Relaxed structures from a DFT study of Ge on Sn's site in free-standing monolayer 1T-SnSe2

They can include metastable forms and reference structures, such as a clean host or a free molecule. Learned potentials proposed many of the starting structures, and made any amorphous part.

A slab (GeSe72Sn35, charge +2), relaxed in r2SCAN+rVV10:
108
Lattice="22.8928 0 0 -11.4464 19.8258 0 0 0 19" pbc="T T F"
Se 20.895 1.079 7.691
Se 18.981 4.465 7.68
Se 13.307 1.105 7.828
Se 17.115 1.098 7.768
Se 3.92 4.437 7.785
Se 15.191 4.434 7.782
Se 17.145 7.746 7.828
Se 1.91 1.067 7.93
Se 9.498 1.096 7.895
Se 0.012 4.267 7.925
Se 7.635 4.4 7.884
Se 11.408 4.423 7.854
Se -1.887 7.674 7.868
Se 1.907 7.666 7.901
Se 5.74 7.737 7.887
Se 9.532 7.745 7.885
Se 13.323 7.754 7.86
Se -3.799 10.996 7.899
Se 0.016 10.981 7.909
Se 3.823 10.999 7.924
Se 7.645 11.052 7.927
Se 11.449 11.071 7.935
Se 15.248 11.058 7.916
Se -1.894 14.292 7.918
Se 1.921 14.292 7.909
Se 5.741 14.311 7.938
Se -3.814 17.591 7.941
Se -0.005 17.599 7.882
Se 3.809 17.596 7.868
Se 7.638 17.587 7.928
Se 5.646 1.066 7.987
Se -5.7 14.313 7.957
Se 9.571 14.364 7.966
Se 13.341 14.428 8.037
Se -7.591 17.587 8.022
Se 11.461 17.707 8.027
Ge 22.804 0.118 8.742
Sn 20.754 3.38 9.204
Sn 17.058 3.327 9.323
Sn 2.132 3.41 9.299
Sn 13.307 3.318 9.406
Sn 11.435 6.628 9.448
Sn 15.225 6.637 9.399
Sn 19.035 6.643 9.388
Sn -0.012 19.809 9.446
Sn 3.733 19.816 9.4
Sn 7.455 19.816 9.382
Sn 5.791 3.288 9.486
Sn 9.543 3.308 9.469
Sn -0.01 6.612 9.482
Sn 7.65 6.624 9.459
Sn 3.856 6.653 9.456
Sn -5.722 9.916 9.463
Sn -1.903 9.904 9.478
Sn 1.91 9.908 9.497
Sn 5.741 9.934 9.498
Sn 9.547 9.935 9.494
Sn 13.349 9.933 9.489
Sn -7.589 13.2 9.548
Sn -3.791 13.192 9.507
Sn 0.009 13.201 9.494
Sn 3.81 13.208 9.507
Sn 7.636 13.229 9.53
Sn -1.886 16.499 9.495
Sn 1.892 16.506 9.468
Sn 5.678 16.51 9.495
Sn -3.764 19.788 9.522
Sn 11.471 13.236 9.566
Sn -5.664 16.481 9.575
Sn 9.533 16.499 9.552
Sn -9.404 16.52 9.737
Sn -7.533 19.703 9.683
Se 19.057 2.257 10.876
Se 17.158 5.485 10.932
Se 11.451 2.203 11.021
Se 15.247 2.211 10.957
Se -1.922 5.381 10.952
Se 1.887 5.425 11.009
Se 5.71 5.496 11.028
Se 9.537 5.515 11.038
Se 13.356 5.507 10.995
Se -3.802 8.747 11.029
Se 15.269 8.792 11.028
Se 1.902 18.733 11.025
Se 5.636 18.764 11.023
Se 22.402 0.538 11.064
Se 3.716 2.229 11.053
Se 7.641 2.208 11.082
Se -0.004 8.769 11.067
Se 3.811 8.791 11.071
Se 7.63 8.81 11.062
Se 11.446 8.812 11.056
Se -5.673 12.046 11.09
Se -1.885 12.077 11.075
Se 1.909 12.093 11.081
Se 5.724 12.127 11.097
Se 9.535 12.138 11.105
Se 13.365 12.107 11.115
Se -3.753 15.382 11.111
Se 0.02 15.404 11.07
Se 3.8 15.423 11.075
Se 7.607 15.491 11.122
Se -1.839 18.714 11.074
Se -7.526 15.306 11.195
Se 11.424 15.482 11.158
Se -5.563 18.714 11.173
Se 9.218 18.829 11.224
Se -9.161 18.551 11.32

A slab (GeSe72Sn35, charge +2), relaxed in r2SCAN+rVV10:
108
Lattice="22.8928 0 0 -11.4464 19.8258 0 0 0 19" pbc="T T F"
Se 2 1.079 7.696
Se 3.912 4.466 7.68
Se 5.775 1.096 7.775
Se 9.583 1.103 7.83
Se 7.699 4.432 7.783
Se 18.973 4.439 7.782
Se 5.747 7.745 7.827
Se 13.394 1.095 7.892
Se 20.985 1.068 7.926
Se -0.013 4.267 7.924
Se 11.483 4.423 7.852
Se 15.258 4.401 7.88
Se -1.907 7.668 7.902
Se 1.886 7.674 7.868
Se 13.36 7.746 7.885
Se 17.154 7.739 7.888
Se 9.569 7.754 7.86
Se -3.824 11 7.929
Se -0.018 10.981 7.911
Se 3.797 10.996 7.898
Se 7.644 11.057 7.916
Se 11.444 11.071 7.937
Se 15.248 11.053 7.932
Se -5.742 14.312 7.947
Se -1.924 14.292 7.913
Se 1.892 14.291 7.918
Se -7.64 17.587 7.937
Se -3.813 17.596 7.875
Se 0.002 17.598 7.882
Se 3.814 17.59 7.938
Se 17.249 1.065 7.983
Se 5.7 14.312 7.955
Se 9.552 14.427 8.039
Se 13.323 14.364 7.972
Se 7.593 17.586 8.021
Se 11.433 17.71 8.035
Ge 0.089 0.122 8.747
Sn 2.139 3.38 9.203
Sn 5.834 3.327 9.327
Sn 20.76 3.41 9.296
Sn 9.585 3.317 9.406
Sn 3.857 6.642 9.387
Sn 7.668 6.636 9.398
Sn 11.458 6.628 9.447
Sn -7.459 19.817 9.392
Sn -3.735 19.816 9.406
Sn 0.011 19.809 9.445
Sn 13.35 3.308 9.465
Sn 17.102 3.288 9.481
Sn 0.009 6.613 9.482
Sn 15.243 6.623 9.457
Sn 19.037 6.653 9.456
Sn -1.91 9.908 9.5
Sn 1.902 9.904 9.478
Sn 5.722 9.915 9.462
Sn 9.543 9.932 9.489
Sn 13.346 9.934 9.497
Sn 17.151 9.933 9.502
Sn -7.636 13.228 9.538
Sn -3.811 13.208 9.514
Sn -0.009 13.201 9.496
Sn 3.791 13.192 9.506
Sn 7.589 13.199 9.548
Sn -5.68 16.51 9.505
Sn -1.893 16.506 9.473
Sn 1.886 16.499 9.493
Sn 3.766 19.788 9.517
Sn 11.422 13.234 9.57
Sn 5.664 16.481 9.572
Sn 13.358 16.498 9.558
Sn 9.404 16.517 9.74
Sn 7.538 19.703 9.679
Se 3.835 2.26 10.881
Se 5.735 5.487 10.933
Se 7.647 2.212 10.96
Se 11.443 2.203 11.019
Se -1.888 5.425 11.008
Se 1.921 5.38 10.951
Se 9.537 5.507 10.994
Se 13.355 5.513 11.036
Se 17.183 5.494 11.025
Se 3.801 8.747 11.028
Se 7.623 8.791 11.027
Se -1.901 18.734 11.028
Se -5.637 18.765 11.031
Se 0.489 0.546 11.067
Se 15.253 2.208 11.077
Se 19.179 2.229 11.05
Se -3.812 8.789 11.074
Se 0.004 8.768 11.068
Se 11.446 8.81 11.057
Se 15.262 8.807 11.064
Se 5.672 12.045 11.089
Se -5.725 12.126 11.104
Se -1.909 12.093 11.085
Se 1.886 12.077 11.075
Se 9.526 12.105 11.117
Se 13.356 12.135 11.11
Se -3.8 15.424 11.082
Se -0.019 15.404 11.071
Se 3.753 15.382 11.109
Se -7.61 15.492 11.131
Se 1.841 18.715 11.071
Se 7.523 15.304 11.195
Se 11.467 15.479 11.163
Se 5.565 18.715 11.167
Se -9.222 18.832 11.233
Se 9.163 18.551 11.32

A slab (GeSe72Sn35, charge +2), relaxed in r2SCAN+rVV10:
108
Lattice="22.8928 0 0 -11.4464 19.8258 0 0 0 19" pbc="T T F"
Se 0.089 0.88 7.565
Se 20.754 1.479 7.697
Se 13.341 1.108 8.046
Se 17.159 1.151 7.958
Se 7.692 17.592 8.013
Se 9.518 1.091 8.099
Se 7.59 4.388 8.105
Se 11.418 4.411 8.085
Se 15.236 4.439 8.06
Se 0.046 4.52 8.129
Se 19.036 4.534 8.063
Se 5.689 7.677 8.133
Se 9.521 7.696 8.121
Se 13.34 7.716 8.127
Se -1.929 7.766 8.147
Se 17.153 7.753 8.138
Se 3.816 11.011 8.14
Se 7.623 10.977 8.125
Se 9.552 14.238 8.1
Se 1.915 14.317 8.117
Se 5.745 14.3 8.091
Se -0.007 17.618 8.111
Se 3.83 17.626 8.052
Se 5.667 1.052 8.162
Se 3.708 4.326 8.176
Se 1.904 7.73 8.179
Se -3.83 11.035 8.166
Se 0.001 11.025 8.157
Se 11.449 10.991 8.153
Se 15.262 11.001 8.169
Se 13.396 14.241 8.161
Se -5.736 14.318 8.182
Se -1.914 14.324 8.157
Se 11.535 17.44 8.161
Se -3.831 17.616 8.187
Se -7.638 17.655 8.214
Sn 19.013 0.001 9.494
Sn 15.259 0.011 9.599
Sn 13.346 3.311 9.638
Sn -1.94 3.414 9.619
Sn 17.149 3.35 9.599
Sn 9.539 16.418 9.63
Sn 5.728 16.511 9.621
Sn 11.474 0 9.666
Sn 5.715 3.304 9.693
Sn 9.537 3.303 9.671
Sn 7.621 6.599 9.696
Sn 11.436 6.598 9.693
Sn 15.245 6.617 9.696
Sn -0.048 6.7 9.738
Sn 3.81 6.652 9.747
Sn 19.039 6.66 9.718
Sn 1.909 9.947 9.744
Sn 5.72 9.913 9.716
Sn 9.53 9.886 9.718
Sn 13.346 9.888 9.741
Sn -1.919 9.951 9.742
Sn 0.014 13.229 9.723
Sn 3.824 13.224 9.697
Sn 7.628 13.181 9.693
Sn 11.445 13.163 9.744
Sn 13.381 16.376 9.746
Sn -1.874 16.511 9.735
Sn 1.926 16.525 9.671
Ge 11.523 19.511 9.689
Sn -3.742 19.816 9.731
Sn 17.157 9.911 9.751
Sn -3.8 13.208 9.752
Sn 15.271 13.157 9.768
Sn -5.676 16.457 9.778
Sn 1.828 3.533 9.877
Sn -7.394 19.698 9.896
Se -0.026 2.064 11.017
Se 9.647 18.865 11.008
Se 19.076 2.174 11.104
Se 3.734 2.149 11.227
Se 11.452 2.196 11.234
Se 15.285 2.191 11.18
Se 3.849 15.448 11.245
Se 7.642 15.459 11.236
Se 1.958 18.738 11.227
Se 5.793 18.744 11.157
Se -9.612 18.814 11.173
Se 7.61 2.189 11.271
Se -1.925 5.498 11.285
Se 5.69 5.479 11.284
Se 9.515 5.479 11.266
Se 13.344 5.48 11.256
Se 17.152 5.488 11.261
Se -3.817 8.821 11.325
Se -0.011 8.848 11.332
Se 3.82 8.834 11.322
Se 7.61 8.787 11.289
Se 11.427 8.782 11.299
Se 15.249 8.792 11.317
Se -5.713 12.114 11.344
Se -1.89 12.134 11.327
Se 1.925 12.146 11.306
Se 5.73 12.133 11.286
Se 9.518 12.098 11.299
Se 13.344 12.096 11.338
Se -3.78 15.406 11.344
Se 0.041 15.435 11.294
Se 11.417 15.399 11.318
Se -1.858 18.729 11.297
Se 1.887 5.604 11.408
Se -7.618 15.421 11.356
Se -5.629 18.66 11.435

A slab (GeSe72Sn35, charge +2, net moment 2 μB), relaxed in r2SCAN+rVV10:
108
Lattice="22.8928 0 0 -11.4464 19.8258 0 0 0 19" pbc="T T F"
Se 20.958 1.062 7.698
Se 18.94 4.489 7.664
Se 17.143 1.103 7.794
Se 15.194 4.428 7.803
Se 1.964 1.021 7.892
Se 9.523 1.088 7.927
Se 13.333 1.097 7.876
Se 0.002 4.354 7.915
Se 7.602 4.394 7.924
Se 11.413 4.408 7.873
Se -1.885 7.707 7.907
Se 1.915 7.689 7.95
Se 5.704 7.697 7.93
Se 9.521 7.717 7.888
Se 13.33 7.735 7.863
Se 17.148 7.759 7.855
Se -3.804 11.021 7.944
Se 3.809 11.011 7.946
Se 7.625 11.02 7.912
Se 11.445 11.032 7.903
Se 15.258 11.046 7.923
Se 5.727 14.316 7.942
Se 9.551 14.319 7.913
Se 0.002 17.608 7.945
Se 3.818 17.609 7.916
Se 7.638 17.589 7.916
Se 11.458 17.612 7.935
Se 5.703 1.087 7.985
Se 3.79 4.374 7.99
Se 0.014 11.012 7.954
Se -5.707 14.32 7.986
Se -1.899 14.313 7.973
Se 1.915 14.313 7.959
Se 13.358 14.367 7.975
Se -7.601 17.604 8.031
Se -3.807 17.609 7.98
Ge -0.014 0.033 8.618
Sn 20.781 3.482 9.131
Sn 17.089 3.337 9.329
Sn 13.323 3.317 9.433
Sn 15.232 6.631 9.414
Sn -3.85 6.68 9.416
Sn 3.765 19.823 9.447
Sn 7.518 19.82 9.371
Sn 9.542 3.309 9.487
Sn 0.006 6.627 9.523
Sn 3.829 6.631 9.547
Sn 7.633 6.61 9.491
Sn 11.432 6.616 9.452
Sn -5.728 9.928 9.496
Sn -1.901 9.922 9.52
Sn 1.908 9.914 9.535
Sn 5.726 9.913 9.507
Sn 9.536 9.908 9.477
Sn 13.348 9.914 9.479
Sn -7.604 13.195 9.546
Sn 0.007 13.212 9.549
Sn 3.809 13.205 9.536
Sn 7.621 13.195 9.504
Sn 11.46 13.195 9.507
Sn 9.516 16.446 9.498
Sn 1.899 16.514 9.529
Sn 5.688 16.503 9.514
Sn -3.777 19.813 9.545
Sn -0.005 19.821 9.499
Sn 5.76 3.298 9.55
Sn 1.998 3.36 9.627
Sn -3.794 13.205 9.556
Sn -9.44 16.476 9.634
Sn -5.667 16.492 9.592
Sn -1.887 16.512 9.554
Sn -7.544 19.78 9.63
Se 19.211 2.231 10.844
Se 17.179 5.481 10.949
Se 22.644 0.208 11.02
Se 15.307 2.219 10.985
Se -1.948 5.414 10.966
Se 13.364 5.508 11.011
Se 11.445 8.81 11.048
Se 15.26 8.791 11.043
Se 5.718 18.767 11.041
Se 7.663 2.205 11.107
Se 11.476 2.213 11.055
Se 5.728 5.506 11.103
Se 9.55 5.516 11.056
Se -3.824 8.779 11.07
Se -0.017 8.798 11.106
Se 3.825 8.823 11.11
Se 7.64 8.815 11.07
Se -5.708 12.081 11.121
Se -1.897 12.097 11.126
Se 1.914 12.107 11.123
Se 5.736 12.125 11.101
Se 9.54 12.128 11.071
Se 13.351 12.107 11.092
Se 0.019 15.417 11.129
Se 3.821 15.427 11.111
Se 7.627 15.454 11.102
Se 11.432 15.454 11.091
Se -1.869 18.728 11.119
Se 1.925 18.744 11.078
Se 3.885 2.143 11.188
Se 1.888 5.587 11.164
Se -7.58 15.358 11.184
Se -3.776 15.396 11.154
Se -5.644 18.7 11.176
Se 9.296 18.693 11.222
Se -9.226 18.545 11.336

A slab (GeSe72Sn35), relaxed in r2SCAN+rVV10:
108
Lattice="22.8928 0 0 -11.4464 19.8258 0 0 0 19" pbc="T T F"
Se 5.698 1.097 7.917
Se 9.532 1.097 7.921
Se 13.363 1.098 7.926
Se 17.196 1.098 7.928
Se -0.003 4.398 7.93
Se 3.797 4.386 7.921
Se 7.626 4.403 7.915
Se 11.448 4.403 7.917
Se 15.268 4.403 7.923
Se 19.094 4.385 7.928
Se -1.906 7.703 7.934
Se 1.904 7.705 7.931
Se 5.715 7.706 7.922
Se 9.538 7.711 7.916
Se 13.357 7.711 7.919
Se 17.177 7.705 7.927
Se -3.814 11.014 7.931
Se -0.001 11.012 7.933
Se 3.813 11.016 7.93
Se 7.631 11.024 7.923
Se 11.447 11.021 7.917
Se 15.262 11.022 7.923
Se -5.727 14.324 7.927
Se -1.909 14.319 7.93
Se 1.909 14.32 7.932
Se 5.726 14.325 7.932
Se 9.547 14.345 7.923
Se 13.345 14.343 7.92
Se -7.638 17.627 7.923
Se -3.821 17.623 7.925
Se 0.001 17.622 7.929
Se 3.823 17.625 7.933
Se 7.637 17.628 7.931
Se 1.806 1.045 7.966
Se 21.084 1.044 7.974
Se 11.445 17.74 7.969
Ge 0.001 -0.001 9.502
Sn 3.781 0.001 9.496
Sn 7.615 0 9.496
Sn 11.446 0 9.5
Sn 15.277 0.001 9.505
Sn 19.112 0.001 9.509
Sn -1.89 3.274 9.508
Sn 1.889 3.274 9.501
Sn 5.714 3.299 9.489
Sn 9.536 3.303 9.491
Sn 13.357 3.303 9.496
Sn 17.178 3.3 9.5
Sn -3.808 6.595 9.506
Sn 0 6.598 9.51
Sn 3.807 6.595 9.5
Sn 7.628 6.607 9.491
Sn 11.446 6.609 9.491
Sn 15.265 6.607 9.497
Sn -5.723 9.913 9.502
Sn -1.908 9.91 9.51
Sn 1.907 9.909 9.508
Sn 5.723 9.913 9.5
Sn 9.538 9.916 9.492
Sn 13.354 9.917 9.493
Sn -7.638 13.231 9.499
Sn -3.819 13.219 9.506
Sn 0 13.217 9.508
Sn 3.818 13.219 9.508
Sn 7.639 13.231 9.502
Sn 11.446 13.227 9.492
Sn -5.731 16.528 9.503
Sn -1.911 16.524 9.504
Sn 1.91 16.524 9.508
Sn 5.731 16.526 9.511
Sn -9.556 16.551 9.499
Sn 9.554 16.553 9.505
Se 0.003 2.086 11.037
Se -9.635 18.782 11.033
Se 9.64 18.781 11.04
Se 3.811 2.197 11.072
Se 7.624 2.202 11.067
Se 11.445 2.204 11.071
Se 15.266 2.203 11.076
Se 19.084 2.2 11.082
Se -1.898 5.484 11.085
Se 1.899 5.483 11.081
Se 5.721 5.501 11.069
Se 9.537 5.506 11.067
Se 13.354 5.507 11.071
Se 17.172 5.503 11.077
Se -3.815 8.805 11.081
Se 0 8.805 11.084
Se 3.815 8.803 11.078
Se 7.632 8.81 11.069
Se 11.446 8.813 11.068
Se 15.26 8.812 11.073
Se -5.73 12.122 11.077
Se -1.91 12.116 11.083
Se 1.909 12.115 11.084
Se 5.73 12.12 11.078
Se 9.542 12.121 11.071
Se 13.352 12.122 11.07
Se -7.646 15.441 11.077
Se -3.822 15.424 11.079
Se -0.002 15.423 11.082
Se 3.82 15.424 11.085
Se 7.646 15.439 11.083
Se 11.448 15.428 11.074
Se -5.748 18.728 11.075
Se -1.916 18.728 11.075
Se 1.914 18.728 11.079
Se 5.748 18.728 11.085

A slab (GeSe72Sn35), relaxed in r2SCAN+rVV10:
108
Lattice="22.8928 0 0 -11.4464 19.8258 0 0 0 19" pbc="T T F"
Se 1.186 1.274 7.666
Se 21.699 1.273 7.666
Se 9.518 1.081 7.941
Se 13.375 1.081 7.942
Se 3.773 4.367 7.879
Se 7.616 4.388 7.905
Se 11.446 4.391 7.915
Se 15.276 4.388 7.905
Se 19.117 4.366 7.878
Se -0.001 4.672 7.85
Se 5.713 7.715 7.933
Se 9.532 7.72 7.939
Se 13.36 7.72 7.938
Se 17.178 7.715 7.933
Se -1.907 7.795 7.945
Se 1.906 7.795 7.945
Se 5.595 1.022 8.035
Se 17.298 1.021 8.037
Se -0.001 11.044 7.99
Se 7.632 11.024 7.993
Se 11.446 11.044 8.008
Se 15.26 11.024 7.993
Se -3.831 11.055 7.98
Se 3.829 11.055 7.98
Se -1.922 14.335 8.007
Se 1.92 14.335 8.007
Se -5.741 14.354 8.026
Se 5.739 14.355 8.026
Se -3.851 17.606 8.035
Se -0.001 17.61 7.986
Se 3.849 17.606 8.036
Se 9.55 14.366 8.093
Se 13.342 14.365 8.093
Se -7.683 17.701 8.146
Se 7.68 17.701 8.149
Se 11.445 17.586 8.178
Sn -1.785 3.355 9.398
Sn 1.782 3.355 9.399
Sn 11.446 -0.002 9.526
Sn 5.685 3.299 9.465
Sn 9.528 3.305 9.491
Sn 13.364 3.304 9.491
Sn 17.206 3.298 9.466
Sn -3.796 6.614 9.489
Sn 3.795 6.614 9.489
Sn 7.621 6.598 9.493
Sn 11.446 6.601 9.499
Sn 15.271 6.598 9.492
Sn -0.001 6.697 9.538
Sn -5.724 9.911 9.546
Sn 5.723 9.911 9.546
Sn 7.648 -0.001 9.569
Sn 15.243 -0.001 9.571
Sn -1.923 9.943 9.556
Sn 1.921 9.943 9.556
Sn 9.538 9.906 9.554
Sn 13.354 9.906 9.554
Sn -3.825 13.221 9.582
Sn -0.001 13.228 9.578
Sn 3.823 13.221 9.582
Sn 7.643 13.213 9.618
Sn 11.445 13.213 9.647
Sn 15.248 13.213 9.617
Sn -5.722 16.489 9.646
Sn -1.907 16.522 9.587
Sn 1.905 16.522 9.587
Sn 5.72 16.489 9.648
Sn 9.573 16.525 9.737
Sn 13.317 16.525 9.736
Ge 11.446 19.736 9.843
Sn -7.505 19.694 9.884
Sn 7.502 19.694 9.888
Se 3.688 2.224 11.014
Se 19.202 2.226 11.016
Se 7.602 2.226 11.081
Se 11.446 2.21 11.071
Se 15.289 2.226 11.082
Se -0.001 2.358 11.11
Se -1.916 5.491 11.053
Se 1.914 5.491 11.053
Se 5.712 5.478 11.055
Se 9.525 5.491 11.068
Se 13.367 5.491 11.068
Se 17.18 5.479 11.055
Se -3.823 8.808 11.11
Se -0.001 8.838 11.137
Se 3.822 8.807 11.11
Se 7.621 8.776 11.105
Se 11.446 8.778 11.11
Se 15.271 8.776 11.105
Se -1.88 18.742 11.139
Se 1.878 18.742 11.14
Se -5.717 12.096 11.155
Se -1.914 12.12 11.153
Se 1.913 12.119 11.153
Se 5.715 12.096 11.155
Se 9.544 12.067 11.187
Se 13.348 12.068 11.187
Se -7.62 15.418 11.236
Se -3.797 15.405 11.186
Se -0.001 15.432 11.163
Se 3.795 15.405 11.187
Se 7.618 15.417 11.237
Se 11.446 15.362 11.308
Se -9.488 18.714 11.332
Se -5.604 18.684 11.304
Se 5.601 18.683 11.307
Se 9.486 18.714 11.334

A slab (GeSe72Sn35, charge +1, net moment 1 μB), relaxed in r2SCAN+rVV10:
108
Lattice="22.8928 0 0 -11.4464 19.8258 0 0 0 19" pbc="T T F"
Se 1.128 1.215 7.729
Se 21.638 1.27 7.675
Se 3.769 4.36 7.887
Se 7.615 4.388 7.913
Se 11.445 4.398 7.924
Se 15.272 4.392 7.912
Se 19.105 4.381 7.881
Se -0.002 4.647 7.86
Se 5.711 7.711 7.944
Se 9.534 7.72 7.948
Se 13.356 7.721 7.948
Se 17.176 7.718 7.943
Se 5.617 1.018 8.041
Se 17.289 1.026 8.032
Se 9.522 1.082 7.953
Se 13.378 1.083 7.951
Se -1.912 7.784 7.957
Se 1.91 7.782 7.96
Se 0.001 11.04 8.003
Se 7.634 11.032 8.006
Se 11.445 11.045 8.016
Se 15.257 11.033 8.003
Se -3.83 11.053 7.994
Se 3.83 11.052 7.997
Se -1.917 14.333 8.021
Se 1.921 14.332 8.022
Se -5.748 14.355 8.041
Se 5.751 14.354 8.044
Se 0.001 17.611 8.001
Se 3.853 17.612 8.048
Se 9.553 14.367 8.095
Se 13.341 14.366 8.09
Se -3.849 17.612 8.053
Se -7.688 17.708 8.156
Se 7.686 17.7 8.151
Se 11.444 17.666 8.213
Sn -1.813 3.355 9.394
Sn 1.785 3.364 9.41
Sn 11.452 0 9.54
Sn 5.695 3.302 9.472
Sn 9.532 3.307 9.502
Sn 13.36 3.308 9.501
Sn 17.194 3.306 9.471
Sn -3.801 6.617 9.5
Sn 3.796 6.613 9.502
Sn 7.622 6.6 9.503
Sn 11.445 6.604 9.51
Sn 15.268 6.603 9.503
Sn -0.004 6.696 9.548
Sn 7.667 0.001 9.584
Sn 15.239 0.002 9.579
Sn -5.724 9.911 9.559
Sn -1.92 9.942 9.57
Sn 1.92 9.941 9.572
Sn 5.723 9.91 9.561
Sn 9.537 9.904 9.565
Sn 13.354 9.905 9.564
Sn -3.818 13.217 9.598
Sn 0.002 13.225 9.593
Sn 3.822 13.219 9.6
Sn 7.641 13.211 9.629
Sn 15.253 13.209 9.624
Sn -1.899 16.518 9.604
Sn 1.906 16.52 9.602
Sn 11.445 13.207 9.651
Sn -5.707 16.485 9.664
Sn 5.714 16.49 9.661
Sn 9.563 16.516 9.736
Sn 13.328 16.509 9.729
Sn -7.469 19.702 9.88
Sn 7.495 19.713 9.862
Ge 11.478 19.724 9.855
Se 3.682 2.217 11.017
Se 19.198 2.227 11.021
Se -0.015 2.239 11.078
Se 7.598 2.221 11.094
Se 11.447 2.211 11.085
Se 15.292 2.222 11.09
Se -1.907 5.473 11.063
Se 1.902 5.477 11.072
Se 5.698 5.476 11.064
Se 9.524 5.493 11.081
Se 13.365 5.494 11.08
Se 17.189 5.482 11.065
Se -3.818 8.797 11.123
Se 3.817 8.794 11.125
Se 7.62 8.777 11.118
Se 11.445 8.782 11.123
Se 15.27 8.781 11.118
Se -0.001 8.83 11.152
Se -5.719 12.102 11.169
Se -1.909 12.118 11.169
Se 1.91 12.118 11.17
Se 5.719 12.1 11.172
Se 9.538 12.08 11.195
Se 13.355 12.083 11.193
Se -7.619 15.425 11.245
Se -3.792 15.403 11.204
Se 0.003 15.427 11.18
Se 3.798 15.407 11.203
Se 7.62 15.425 11.25
Se -1.88 18.741 11.156
Se 1.891 18.743 11.154
Se 11.449 15.38 11.303
Se -5.604 18.679 11.325
Se 5.622 18.689 11.311
Se -9.548 18.763 11.296
Se 9.554 18.772 11.293

A slab (GeSe72Sn35, charge +1, net moment 1 μB), relaxed in r2SCAN+rVV10:
108
Lattice="22.8928 0 0 -11.4464 19.8258 0 0 0 19" pbc="T T F"
Se 1.798 1.046 7.942
Se 5.702 1.101 7.888
Se 9.542 1.107 7.916
Se -0.016 4.395 7.919
Se 3.8 4.387 7.895
Se 7.641 4.404 7.909
Se 11.46 4.407 7.949
Se -1.918 7.687 7.923
Se 1.898 7.701 7.902
Se 5.728 7.704 7.902
Se 9.556 7.705 7.927
Se 17.168 7.691 7.948
Se -3.824 10.999 7.904
Se -0.002 11.004 7.891
Se 3.818 11.017 7.899
Se 7.643 11.02 7.912
Se 11.455 11.011 7.924
Se 15.255 11.011 7.924
Se -5.736 14.319 7.888
Se -1.907 14.32 7.879
Se 1.92 14.329 7.895
Se 5.732 14.335 7.917
Se 9.549 14.343 7.915
Se 13.338 14.337 7.902
Se -7.645 17.627 7.886
Se -3.82 17.63 7.883
Se 0.013 17.637 7.905
Se 3.836 17.642 7.934
Se 7.635 17.639 7.937
Se 21.077 1.042 7.982
Se 13.374 1.11 7.95
Se 17.2 1.106 7.96
Se 15.269 4.402 7.968
Se 19.083 4.376 7.953
Se 13.361 7.704 7.953
Se 11.437 17.742 7.953
Sn 3.782 -0.001 9.461
Sn 7.615 0 9.472
Sn 11.448 0.001 9.502
Sn 15.276 0.003 9.535
Sn 19.109 0 9.54
Sn -1.892 3.276 9.525
Sn 1.89 3.278 9.474
Sn 5.715 3.301 9.466
Sn 9.537 3.303 9.509
Sn 13.358 3.303 9.543
Sn 17.174 3.301 9.549
Sn 0.001 6.602 9.5
Sn 3.809 6.6 9.469
Sn 7.628 6.609 9.489
Sn 11.446 6.608 9.536
Sn 15.264 6.605 9.545
Sn 19.084 6.593 9.527
Sn -5.723 9.911 9.505
Sn -1.906 9.908 9.478
Sn 1.908 9.912 9.475
Sn 5.722 9.914 9.476
Sn 9.537 9.915 9.498
Sn 13.353 9.915 9.522
Sn -7.64 13.233 9.482
Sn -3.818 13.22 9.454
Sn 0.002 13.217 9.453
Sn 3.817 13.218 9.482
Sn 7.636 13.227 9.487
Sn 11.445 13.226 9.488
Sn -5.732 16.529 9.46
Sn -1.91 16.524 9.454
Sn 1.911 16.523 9.487
Sn 5.729 16.524 9.521
Sn 9.552 16.549 9.5
Sn -9.555 16.551 9.473
Ge -11.445 19.822 9.49
Se 0.014 2.085 11.032
Se 3.806 2.192 11.048
Se -1.911 12.125 11.044
Se 1.898 12.118 11.049
Se -7.642 15.449 11.05
Se -3.822 15.423 11.035
Se -0.013 15.416 11.046
Se -5.752 18.724 11.042
Se -9.632 18.784 11.013
Se 9.647 18.773 11.045
Se 7.61 2.194 11.06
Se 11.434 2.193 11.095
Se 15.265 2.196 11.121
Se 19.093 2.198 11.113
Se -1.885 5.49 11.094
Se 1.906 5.483 11.061
Se 5.708 5.498 11.056
Se 9.519 5.505 11.088
Se 13.349 5.508 11.118
Se 17.18 5.509 11.119
Se -3.804 8.818 11.082
Se 0.002 8.815 11.062
Se 3.81 8.805 11.051
Se 7.62 8.814 11.068
Se 11.437 8.823 11.095
Se 15.267 8.825 11.1
Se -5.721 12.135 11.058
Se 5.723 12.119 11.06
Se 9.539 12.128 11.072
Se 13.355 12.136 11.074
Se 3.808 15.414 11.074
Se 7.648 15.43 11.082
Se 11.453 15.435 11.066
Se -1.926 18.715 11.053
Se 1.904 18.713 11.087
Se 5.746 18.717 11.107
